Relaxed surfaces of Ti4CuO2 (Cmcm)

Miller indices refer to the conventional cell with roughly a = 3.1 Å, b = 10.3 Å, c = 10.6 Å. A slab's termination, or an adsorbate's site, needn't be the most stable one. Unless it was free, the lattice is the bulk crystal's, which may come from another functional.

A (130) slab (10 Cu, 20 O and 40 Ti atoms), relaxed in r2SCAN:
70
Lattice="6.9294 0 0 0 10.5061 0 0 0 25.4746" pbc="T T F"
Cu 6.6 7.88 7.292
Ti 2.146 7.88 7.671
O 2.591 5.893 7.844
Ti 4.64 6.384 7.798
Ti 4.64 9.375 7.798
O 2.591 9.866 7.844
O 5.497 0.679 8.237
O 5.497 4.574 8.237
Ti 0.57 5.269 8.311
Ti 0.57 10.49 8.311
Ti 3.438 1.099 8.687
Cu 1.41 2.627 8.703
Ti 3.438 4.154 8.687
Ti 5.858 2.627 8.76
Ti 0.062 7.88 9.741
Cu 4.463 7.88 9.755
Ti 2.5 6.331 9.958
Ti 2.5 9.428 9.958
O 0.451 5.906 10.223
O 0.451 9.853 10.223
Ti 5.376 0.037 10.39
Ti 5.376 5.216 10.39
O 3.346 0.666 10.72
O 3.346 4.587 10.72
Ti 1.293 1.19 10.889
Ti 1.293 4.063 10.889
Ti 3.77 2.627 11.061
Cu 6.203 2.627 11.231
Cu 2.453 7.88 11.953
Ti 0.446 6.361 12.227
Ti 4.94 7.88 12.162
Ti 0.446 9.398 12.227
O 5.319 5.906 12.491
O 5.319 9.853 12.491
Ti 3.294 0 12.737
Ti 3.294 5.253 12.737
O 1.268 0.653 12.984
O 1.268 4.6 12.984
Ti 6.141 1.108 13.247
Ti 6.141 4.145 13.247
Ti 1.647 2.627 13.313
Cu 4.134 2.627 13.522
Cu 0.384 7.88 14.243
Ti 2.817 7.88 14.413
Ti 5.294 6.443 14.586
Ti 5.294 9.316 14.586
O 3.242 5.92 14.754
O 3.242 9.84 14.754
Ti 1.211 5.29 15.085
Ti 1.211 10.469 15.085
O 6.136 0.653 15.252
O 6.136 4.6 15.252
Ti 4.087 1.078 15.517
Ti 4.087 4.175 15.517
Cu 2.124 2.627 15.72
Ti 6.526 2.627 15.734
Ti 0.729 7.88 16.715
Ti 3.149 6.352 16.787
Cu 5.178 7.88 16.771
Ti 3.149 9.407 16.787
Ti 6.017 0.016 17.163
Ti 6.017 5.237 17.163
O 1.09 5.932 17.238
O 1.09 9.827 17.238
O 3.996 0.64 17.631
O 3.996 4.613 17.631
Ti 1.947 1.131 17.676
Ti 1.947 4.122 17.676
Ti 4.441 2.627 17.804
Cu 6.917 2.627 18.182

A (011) slab (6 Cu, 12 O and 24 Ti atoms), relaxed in r2SCAN with the first 19 atoms held:
42
Lattice="3.1243 0 0 0 14.649 0 0 0 25.5418" pbc="T T F"
O 1.562 2.9 10.749
Ti 0 13.1 10.87
Ti 1.562 8.022 11.011
Cu 0 6.039 11.141
Ti 1.562 0.842 11.16
O 0 9.294 11.653
Ti 0 3.347 12.139
Ti 1.562 10.671 12.139
O 0 12.049 12.626
Cu 0 0.655 13.138
Ti 1.562 5.852 13.119
Ti 1.562 13.321 13.268
Ti 0 8.242 13.409
O 1.562 3.794 13.53
O 0 6.457 14.409
Ti 1.562 2.008 14.531
Ti 0 11.579 14.671
Ti 0 4.399 14.82
Cu 1.562 9.596 14.802
Cu 1.562 2.234 7.317
Ti 0 4.388 7.561
Ti 0 12.365 7.585
O 1.562 5.754 7.879
Ti 1.562 14.372 8.615
Ti 0 6.951 8.694
O 1.562 8.389 8.867
Ti 0 2.35 9.388
Cu 1.562 11.691 9.438
Ti 0 9.668 9.552
Ti 1.562 4.701 9.776
O 0 0.284 9.913
O 1.562 12.866 15.322
Ti 0 14.326 15.673
Ti 1.562 6.871 15.785
O 1.562 0.888 16.402
Ti 0 2.149 16.819
Cu 1.562 4.118 16.791
Ti 0 9.379 16.859
Ti 1.562 11.794 16.999
O 0 7.411 17.125
O 1.562 10.081 17.83
Ti 0 5.669 17.862

A (001) slab (2 Cu, 4 O and 8 Ti atoms), relaxed in r2SCAN with the first 5 atoms held:
14
Lattice="3.1243 0 0 1.5622 5.1043 0 0 0 24.5574" pbc="T T F"
Ti 1.562 2.448 11.489
O 3.124 3.795 11.954
Ti 0 0 12.603
O 1.562 1.309 13.252
Ti 3.124 2.656 13.717
Ti 3.124 0.004 7.671
O 3.124 3.767 7.833
Ti 1.562 2.436 8.292
Ti 3.124 4.284 9.944
Cu 3.124 1.224 9.972
Cu 1.562 4.029 15.148
Ti 1.562 0.82 15.281
Ti 3.124 2.703 16.643
O 1.562 1.75 17.095

A (012) slab (10 Cu, 20 O and 40 Ti atoms), relaxed in r2SCAN:
70
Lattice="3.1243 0 0 0 22.9616 0 0 0 26.3613" pbc="T T F"
O 0 3.213 7.508
Cu 1.562 22.799 8.073
Ti 1.562 4.044 8.206
Ti 0 11.697 8.287
O 1.562 16.695 8.335
Ti 0 15.337 8.378
O 1.562 19.469 8.404
Ti 1.562 9.376 8.602
Ti 0 6.713 8.739
Ti 0 20.892 8.705
Ti 0 1.707 8.78
Ti 0 18.075 8.761
Cu 1.562 13.477 8.999
O 1.562 7.584 9.747
O 0 10.315 9.723
Cu 0 4.49 10.274
Ti 1.562 16.243 10.471
Ti 1.562 19.794 10.568
O 0 21.229 10.74
O 0 1.203 10.779
Ti 0 8.531 10.763
Ti 1.562 22.697 10.788
Ti 1.562 11.216 10.878
Ti 1.562 2.63 10.978
Ti 0 13.863 10.961
Ti 1.562 6.186 11.287
Cu 0 17.973 11.422
O 0 12.044 12.048
O 1.562 14.872 11.993
Cu 1.562 8.961 12.723
Ti 0 20.801 12.758
Ti 0 1.42 12.87
Ti 1.562 13.058 13.027
O 1.562 2.823 13.075
Ti 0 4.27 13.181
Ti 0 15.751 13.181
O 1.562 5.717 13.287
Ti 1.562 18.444 13.334
Ti 0 7.121 13.491
Ti 0 10.701 13.603
Cu 1.562 22.541 13.639
O 0 19.458 14.313
O 1.562 16.63 14.368
Cu 0 13.529 14.939
Ti 1.562 2.355 15.075
Ti 1.562 5.91 15.383
Ti 0 17.639 15.4
Ti 1.562 20.286 15.483
Ti 0 0.009 15.599
O 0 7.337 15.582
Ti 1.562 8.805 15.573
O 0 10.273 15.621
Ti 1.562 11.708 15.794
Ti 1.562 15.259 15.89
Cu 0 4.05 16.088
O 1.562 0.957 16.614
O 0 21.187 16.638
Cu 1.562 18.025 17.362
Ti 0 1.827 17.622
Ti 0 6.833 17.581
Ti 0 13.427 17.6
Ti 0 10.61 17.657
Ti 1.562 22.126 17.76
O 1.562 12.033 17.958
O 1.562 14.807 18.026
Ti 0 16.165 17.983
Ti 0 19.805 18.074
Ti 1.562 4.496 18.155
Cu 1.562 8.703 18.288
O 0 5.327 18.854

A (011) slab (12 Cu, 24 O and 48 Ti atoms), relaxed in r2SCAN with the first 34 atoms held:
84
Lattice="3.1243 0 0 0 29.2979 0 0 0 25.6822" pbc="T T F"
O 0 6.457 10.889
O 0 21.106 10.889
Ti 1.562 2.008 11.011
Ti 1.562 16.657 11.011
Ti 0 11.579 11.151
Ti 0 26.228 11.151
Ti 0 4.399 11.3
Cu 1.562 9.596 11.281
Ti 0 19.048 11.3
Cu 1.562 24.245 11.281
O 1.562 12.851 11.793
O 1.562 27.5 11.793
Ti 1.562 6.904 12.28
Ti 0 14.228 12.28
Ti 1.562 21.553 12.28
Ti 0 28.877 12.28
O 1.562 0.957 12.767
O 1.562 15.606 12.767
Cu 1.562 4.212 13.278
Ti 0 9.409 13.26
Cu 1.562 18.861 13.278
Ti 0 24.058 13.26
Ti 0 2.229 13.409
Ti 0 16.878 13.409
Ti 1.562 11.799 13.549
Ti 1.562 26.448 13.549
O 0 7.351 13.671
O 0 22 13.671
O 1.562 10.014 14.55
O 1.562 24.663 14.55
Ti 0 5.565 14.671
Ti 0 20.214 14.671
Ti 1.562 0.487 14.812
Ti 1.562 15.136 14.812
Ti 0 27.926 7.378
Ti 1.562 0.868 7.531
Cu 0 5.778 7.459
Cu 0 20.485 7.469
Ti 1.562 7.949 7.701
Ti 1.562 15.936 7.72
Ti 1.562 22.681 7.7
O 0 9.316 8.019
O 0 24.004 8.004
Ti 0 3.296 8.778
Ti 1.562 10.509 8.836
Ti 0 17.942 8.754
Ti 1.562 25.236 8.753
O 0 11.949 9.01
O 0 26.724 9.056
Cu 0 0.648 9.537
Ti 1.562 5.888 9.499
Ti 1.562 20.572 9.511
Cu 0 15.256 9.573
Ti 1.562 13.232 9.699
Ti 1.562 27.966 9.758
Ti 0 8.25 9.916
Ti 0 22.927 9.912
O 1.562 3.806 10.014
O 1.562 18.505 10.054
Ti 1.562 7.92 15.039
Cu 0 13.14 15.013
Ti 1.562 22.624 15.015
Cu 0 27.791 14.999
O 0 1.783 15.465
O 0 16.432 15.458
Ti 1.562 3.26 15.823
Ti 1.562 17.883 15.809
Ti 0 25.077 15.941
Ti 0 10.462 15.955
O 0 19.092 16.541
O 0 4.474 16.556
Ti 1.562 5.778 16.895
Ti 1.562 20.349 16.967
Cu 0 22.317 16.962
Ti 1.562 27.595 17.037
Ti 0 0.715 17.141
Cu 0 7.863 17.072
O 1.562 11.082 17.071
Ti 1.562 12.962 17.094
Ti 0 15.381 17.136
O 1.562 25.628 17.28
O 0 13.674 18.023
Ti 1.562 23.883 18.012
O 0 28.311 17.999

A (131) slab (10 Cu, 20 O and 40 Ti atoms), relaxed in r2SCAN with the first 22 atoms held:
70
Lattice="6.9294 0 0 2.1131 10.7552 0 0 0 25.5424" pbc="T T F"
O 4.724 8.701 11.05
Ti 2.703 9.278 11.448
O 7.612 9.855 11.846
Ti 5.563 10.258 12.18
Ti 4.66 4.85 12.317
Cu 6.665 6.388 12.368
O 2.611 4.344 12.452
Ti 2.223 6.353 12.527
Ti 5.887 0.955 12.617
Ti 7.52 3.654 12.572
O 5.499 2.964 12.693
Cu 1.445 0.92 12.776
Ti 3.45 2.458 12.827
Ti 4.66 7.806 12.964
O 2.611 8.209 13.298
Ti 7.52 8.785 13.696
O 5.499 9.362 14.094
Ti 3.45 9.765 14.428
Ti 2.547 4.357 14.565
Cu 4.552 5.895 14.616
O 7.427 3.852 14.7
Ti 7.04 5.86 14.775
O 2.648 0.288 7.528
Ti 0.79 0.568 7.765
Cu 3.864 7.391 7.832
O 6.831 5.294 7.915
O 2.829 3.975 8.044
Ti 1.928 5.798 7.963
Ti 3.234 1.969 8.207
Cu 5.701 2.007 8.171
Ti 6.362 7.259 8.185
Ti 4.836 4.625 8.267
Ti 0.79 3.425 8.39
Ti 1.879 8.801 8.558
O 6.776 9.115 8.769
Ti 4.861 9.815 9.156
O 2.801 10.345 9.586
Ti 7.651 10.725 9.863
Ti 6.757 5.296 10.096
Cu 1.821 6.879 10.148
Ti 4.332 6.876 10.215
Ti 2.701 4.127 10.291
O 4.709 4.835 10.269
Ti 1.057 1.433 10.4
Ti 5.523 2.875 10.542
O 7.588 3.43 10.468
Cu 3.529 1.38 10.557
Ti 6.77 8.292 10.76
Ti 3.786 0.424 14.946
O 3.402 2.449 14.894
Ti 5.411 3.164 14.872
Cu 6.294 0.427 14.984
Ti 1.352 1.98 15.098
Ti 2.557 7.278 15.258
O 7.448 7.714 15.535
Ti 5.404 8.233 15.993
O 3.386 8.933 16.29
Ti 8.264 9.284 16.614
Ti 7.366 3.854 16.768
Ti 3.283 2.687 16.905
Ti 4.932 5.293 16.929
Ti 1.69 0.027 17.047
Cu 2.44 5.364 17.027
O 5.304 3.317 17.112
Ti 6.127 1.468 17.201
O 1.255 1.991 17.273
Ti 7.287 6.851 17.421
Cu 6.266 10.639 17.354
O 5.343 7.023 17.822
Ti 3.53 7.752 17.88

A (133) slab (12 Cu, 24 O and 48 Ti atoms), relaxed in r2SCAN with the first 33 atoms held:
84
Lattice="6.9294 0 0 -0.5902 12.5717 0 0 0 26.2012" pbc="T T F"
Cu 6.075 7.016 11.022
Ti 3.183 0.59 11.235
Ti 1.633 6.926 11.158
Ti 2.113 10.044 11.197
Cu 5.671 0.5 11.371
O 0.092 10.44 11.775
Ti 0.747 1.918 11.969
O 2.796 2.438 12.024
Ti 4.069 8.127 12.086
Ti 4.816 3.126 12.158
Ti 4.973 10.697 12.23
O -0.092 3.814 12.293
Ti 1.956 4.334 12.348
O 2.021 8.384 12.542
Cu 3.962 5.752 12.945
Ti 6.449 5.662 13.081
Ti 0 8.78 13.12
Ti 0.48 11.898 13.158
Cu 2.967 11.808 13.295
O 4.909 9.176 13.698
Ti 5.563 0.654 13.892
O 0.683 1.174 13.947
Ti 1.956 6.863 14.009
Ti 2.703 1.862 14.081
O 4.724 2.55 14.216
Ti 2.86 9.433 14.154
Ti 6.773 3.07 14.271
O -0.092 7.12 14.465
Cu 1.849 4.488 14.868
Ti 4.336 4.398 15.005
Ti 4.816 7.516 15.043
Ti 5.296 10.634 15.082
Cu 0.854 10.544 15.218
Cu 3.031 3.041 7.473
Ti 6.849 0.149 7.72
Ti 0.56 3.217 7.66
O 4.87 0.283 8.021
O 0.075 5.107 7.992
Ti 4.969 4.469 8.232
Ti 2.912 0.549 8.307
O 4.116 6.375 8.387
Ti 1.244 10.562 8.389
Ti 2.088 5.634 8.496
Ti 6.156 6.834 8.582
O 6.192 10.934 8.639
Cu 1.23 8.184 9.011
Ti 5.287 1.862 9.248
Ti 3.673 8.136 9.281
Ti 4.257 11.327 9.357
Cu 0.888 1.732 9.51
O 2.209 11.677 9.843
Ti 2.839 3.13 9.977
O 4.885 3.69 10.144
Ti 6.169 9.414 10.065
Ti -0.013 4.406 10.167
Ti 0.178 11.955 10.315
O 2.021 5.045 10.437
Ti 4.066 5.588 10.41
O 4.141 9.623 10.606
O 2.776 7.924 15.645
Ti 2.844 11.972 15.82
O 4.881 12.514 15.803
Ti -0.197 5.609 15.904
Ti 0.581 0.578 16.056
O 2.626 1.315 16.104
Ti 0.728 8.214 16.113
Ti 4.675 1.88 16.328
O 4.705 5.854 16.44
Cu 6.7 3.289 16.704
Ti 2.632 6.219 16.926
Ti 3.214 9.425 16.959
Ti 2.205 3.142 17.06
Cu 5.633 9.339 17.263
O 0.731 6.668 17.412
Ti 0.716 10.719 17.641
Ti 4.795 11.915 17.745
Ti 5.773 6.957 17.834
O 2.768 11.172 17.84
Ti 4.66 4.308 17.874
Ti 2.489 0.492 17.989
O 2.789 4.669 18.08
O -0.14 12.449 18.222
Ti -0.043 1.754 18.554
Cu 4.431 1.838 18.81

A (112) slab (8 Cu, 16 O and 32 Ti atoms), relaxed in r2SCAN:
56
Lattice="5.338 0 0 1.8287 12.0864 0 0 0 25.1124" pbc="T T F"
Cu 1.054 2.29 7.606
Ti 2.729 4.134 7.672
O 5.467 11.996 7.659
O 1.528 5.607 8.099
Ti 4.155 1.59 8.45
Ti 3.718 11.962 8.452
Ti 5.327 4.532 8.833
Ti 6.227 10.589 8.757
Ti 1.24 7.39 8.863
Ti 3.476 9.212 8.863
O 3.621 3.403 9.345
Cu 4.229 6.964 9.475
Ti 1.842 2.429 9.914
Ti 2.566 5.166 9.939
O 4.518 10.619 9.93
O 1.738 9.075 10.002
Cu 0.16 0.572 10.303
O 0.822 4.187 10.66
Ti 3.157 0.173 11.051
Ti 2.821 10.445 11.123
Ti 4.434 3.076 11.24
Ti 5.332 9.101 11.248
Ti 5.579 6.031 11.449
Ti 2.579 7.721 11.373
O 2.706 2.003 11.856
Cu 3.296 5.49 12.355
Ti 1.607 3.654 12.497
Ti 0.988 1.047 12.615
O 6.149 7.656 12.552
O 3.613 9.132 12.561
Cu 6.466 11.298 12.757
O 5.227 2.699 13.256
Ti 1.844 9.067 13.739
Ti 4.183 10.757 13.664
Ti 3.499 1.626 13.872
Ti 4.429 7.687 13.864
Ti 1.603 6.343 13.989
Ti 4.775 4.529 14.061
O 1.773 0.515 14.452
Cu 2.435 4.13 14.809
O 2.686 7.713 15.111
Ti 0.753 2.273 15.199
O 5.244 6.169 15.182
Ti 1.857 11.622 15.173
Cu 5.532 9.824 15.637
O 4.312 1.299 15.767
Ti 6.286 7.576 16.25
Ti 3.184 9.398 16.249
Ti 2.606 0.17 16.28
Ti 3.535 6.198 16.355
Ti 3.778 3.111 16.663
Ti 6.044 4.826 16.66
O 2.895 11.181 17.013
Ti 5.204 0.568 17.44
Cu 1.541 2.412 17.506
O 4.295 4.792 17.453

A (011) slab (6 Cu, 12 O and 24 Ti atoms), relaxed in r2SCAN:
42
Lattice="3.1243 0 0 0 14.649 0 0 0 24.8031" pbc="T T F"
Ti 1.562 9.56 7.499
Cu 1.562 2.427 7.571
O 0 13.781 7.552
Ti 0 11.896 7.666
Ti 0 4.524 7.84
O 1.562 5.816 8.178
Ti 1.562 14.42 8.635
Ti 0 7.037 8.92
O 1.562 8.509 9.221
Ti 0 2.35 9.602
Cu 1.562 11.734 9.633
Ti 0 9.765 9.909
O 0 0.208 10.043
Ti 1.562 4.739 10.077
O 1.562 2.899 10.968
Ti 0 13.075 11.098
Ti 1.562 0.845 11.334
Ti 1.562 8.033 11.302
Cu 0 6.064 11.514
O 0 9.3 11.947
Ti 0 3.347 12.402
Ti 1.562 10.671 12.402
O 0 12.042 12.856
Cu 0 0.63 13.289
Ti 1.562 5.848 13.47
Ti 1.562 13.309 13.501
Ti 0 8.267 13.705
O 1.562 3.794 13.835
Ti 1.562 1.955 14.726
O 0 6.485 14.76
Ti 0 11.577 14.894
Ti 0 4.343 15.202
Cu 1.562 9.609 15.17
O 1.562 12.833 15.582
Ti 0 14.305 15.883
Ti 1.562 6.922 16.168
O 1.562 0.878 16.625
Ti 0 2.169 16.963
Ti 0 9.447 17.137
Cu 1.562 4.266 17.232
O 0 7.561 17.252
Ti 1.562 11.782 17.304

A (010) slab (6 Cu, 12 O and 24 Ti atoms), relaxed in r2SCAN:
42
Lattice="3.1243 0 0 0 10.5061 0 0 0 29.8052" pbc="T T F"
Ti 0 0.902 7.595
Ti 0 4.352 7.595
Cu 1.562 2.627 8.475
O 0 6.006 8.518
O 0 9.753 8.518
Ti 0 7.88 9.1
Ti 1.562 5.291 9.799
Ti 1.562 10.469 9.799
Ti 0 2.627 10.487
Cu 1.562 7.88 10.98
O 0 0.649 11.119
O 0 4.605 11.119
Ti 0 6.358 12.245
Ti 0 9.401 12.245
Ti 1.562 1.156 12.439
Ti 1.562 4.097 12.439
O 1.562 5.883 13.583
O 1.562 9.876 13.583
Cu 0 2.627 13.778
Ti 1.562 7.88 14.097
Ti 0 0 14.903
Ti 0 5.253 14.903
Ti 1.562 2.627 15.708
Cu 0 7.88 16.027
O 1.562 0.63 16.222
O 1.562 4.623 16.222
Ti 1.562 6.409 17.366
Ti 1.562 9.35 17.366
Ti 0 1.105 17.56
Ti 0 4.148 17.56
O 0 5.902 18.686
O 0 9.858 18.686
Cu 1.562 2.627 18.825
Ti 0 7.88 19.318
Ti 1.562 0.038 20.006
Ti 1.562 5.216 20.006
Ti 0 2.627 20.705
O 0 0.753 21.287
O 0 4.5 21.287
Cu 1.562 7.88 21.33
Ti 0 6.155 22.21
Ti 0 9.605 22.21

A (023) slab (16 Cu, 32 O and 64 Ti atoms), relaxed in r2SCAN:
112
Lattice="6.2487 0 0 1.5622 18.5704 0 0 0 26.2508" pbc="T T F"
Ti 3.123 1.965 7.67
Ti 6.249 2.126 7.795
Ti 1.555 15.596 7.757
Ti 3.031 18.281 7.858
Ti 6.341 18.285 7.857
Ti 6.249 5.591 8.337
Ti 3.124 5.733 8.29
O 1.538 7.02 8.444
O 4.712 7.022 8.445
O 3.161 16.306 8.59
O 6.208 16.32 8.595
Cu 1.719 3.723 8.663
Cu 4.53 3.724 8.662
Cu 1.53 13.163 8.756
O 1.563 9.769 8.855
O 4.69 9.776 8.874
Cu 4.722 13.102 8.864
O 3.125 0.458 8.977
O 6.247 0.574 9.038
Ti 6.248 8.339 9.039
Ti 3.128 8.367 9.039
Ti 3.105 11.184 9.373
Ti 6.274 11.159 9.368
Ti 4.681 17.082 9.671
Ti 1.563 17.21 9.803
Ti 3.085 14.741 9.969
Ti 6.287 14.761 9.981
Ti 1.594 1.23 10.242
Ti 4.654 1.233 10.247
Ti 1.559 6.304 10.502
Ti 4.69 6.296 10.499
Ti 6.25 3.863 10.621
Ti 3.123 3.887 10.72
Ti 1.574 9.792 11.042
Ti 4.675 9.808 11.053
O 6.256 11.188 11.427
O 3.121 1.944 11.52
O 6.251 1.91 11.499
O 3.118 11.192 11.451
Cu 3.134 7.88 11.67
Cu 6.24 7.893 11.677
Ti 1.561 12.63 11.672
Ti 4.687 12.619 11.68
Cu 3.248 17.359 11.745
Cu 6.123 17.357 11.742
O 1.536 4.738 11.828
O 4.713 4.735 11.828
O 3.1 14.054 11.897
O 6.271 14.06 11.898
Ti 4.681 15.382 12.26
Ti 1.564 15.492 12.263
Ti 1.546 2.811 12.626
Ti 4.702 2.809 12.62
Ti 6.246 0.347 12.839
Ti 3.125 0.43 12.908
Ti 3.124 5.443 13.123
Ti 6.249 5.449 13.128
Ti 6.248 10.462 13.343
Ti 3.127 10.544 13.412
Ti 1.578 8.08 13.625
Ti 4.671 8.083 13.631
Ti 3.122 13.97 13.987
Ti 6.255 14.08 13.991
O 1.588 6.154 14.423
O 4.66 6.156 14.423
O 1.587 15.408 14.353
O 4.664 15.402 14.352
Cu 1.439 12.104 14.506
Cu 4.813 12.105 14.508
Cu 3.133 2.999 14.574
Cu 6.239 3.012 14.581
Ti 3.126 16.832 14.578
Ti 6.249 16.843 14.571
O 6.252 8.948 14.731
O 3.122 8.981 14.752
O 1.568 18.27 14.8
O 4.68 18.274 14.824
Ti 1.551 1.1 15.208
Ti 4.698 1.084 15.198
Ti 6.25 7.005 15.531
Ti 3.123 7.029 15.63
Ti 1.566 4.588 15.749
Ti 4.683 4.596 15.752
Ti 1.53 9.661 16.008
Ti 4.719 9.659 16.004
Ti 1.602 14.721 16.282
Ti 4.648 14.701 16.27
Ti 3.123 12.252 16.447
Ti 6.254 12.38 16.58
Ti 1.582 18.279 16.878
Ti 4.661 18.304 16.883
Ti 6.245 2.525 17.212
Ti 3.125 2.552 17.212
O 3.126 10.318 17.213
O 6.248 10.434 17.274
O 1.561 1.123 17.396
O 4.683 1.116 17.377
Cu 6.213 16.36 17.387
Cu 3.157 16.299 17.495
Cu 1.405 7.168 17.588
Cu 4.843 7.168 17.588
O 4.727 13.142 17.655
O 1.526 13.156 17.661
O 1.587 3.871 17.807
O 4.661 3.87 17.805
Ti 3.124 5.301 17.914
Ti 6.249 5.159 17.961
Ti 1.656 11.181 18.393
Ti 4.594 11.177 18.393
Ti 3.125 8.766 18.456
Ti 3.131 13.866 18.493
Ti 6.25 8.926 18.581

A (110) slab (8 Cu, 16 O and 32 Ti atoms), relaxed in r2SCAN:
56
Lattice="5.338 0 0 0 10.5061 0 0 0 26.1922" pbc="T T F"
O 0.66 5.914 7.599
Ti 0.364 7.88 7.58
O 0.66 9.846 7.599
Ti 1.811 0.893 7.901
Ti 1.811 4.36 7.901
Cu 3.306 7.88 8.184
Cu 0.16 2.627 8.712
Ti 4.445 5.312 8.764
Ti 4.445 10.448 8.764
Ti 1.669 6.386 9.441
Ti 1.669 9.373 9.441
O 2.723 0.674 9.732
O 2.723 4.579 9.732
Ti 3.279 2.627 9.846
Ti 4.673 7.88 10.324
O 5.24 5.908 10.54
O 5.24 9.851 10.54
Ti 0.96 1.172 10.772
Ti 0.96 4.081 10.772
Cu 2.394 7.88 11.368
Ti 3.516 0.009 11.593
Ti 3.516 5.244 11.593
Cu 4.592 2.627 11.968
Ti 0.7 6.352 12.404
Ti 0.7 9.407 12.404
O 1.804 0.647 12.675
O 1.804 4.606 12.675
Ti 2.277 2.627 12.832
Ti 3.827 7.88 13.361
O 4.301 5.9 13.517
O 4.301 9.859 13.517
Ti 0.066 1.099 13.788
Ti 0.066 4.154 13.788
Cu 1.512 7.88 14.224
Ti 2.588 5.262 14.599
Ti 2.588 10.497 14.599
Cu 3.71 2.627 14.824
Ti 5.144 6.425 15.42
Ti 5.144 9.334 15.42
O 0.865 0.655 15.652
O 0.865 4.598 15.652
Ti 1.431 2.627 15.868
Ti 2.825 7.88 16.347
O 3.382 5.927 16.46
O 3.382 9.832 16.46
Ti 4.435 1.133 16.751
Ti 4.435 4.12 16.751
Ti 1.66 0.058 17.428
Ti 1.66 5.195 17.428
Cu 0.606 7.88 17.48
Cu 2.798 2.627 18.009
Ti 4.293 6.146 18.292
Ti 4.293 9.613 18.292
O 0.107 0.66 18.593
Ti 0.402 2.627 18.613
O 0.107 4.593 18.593
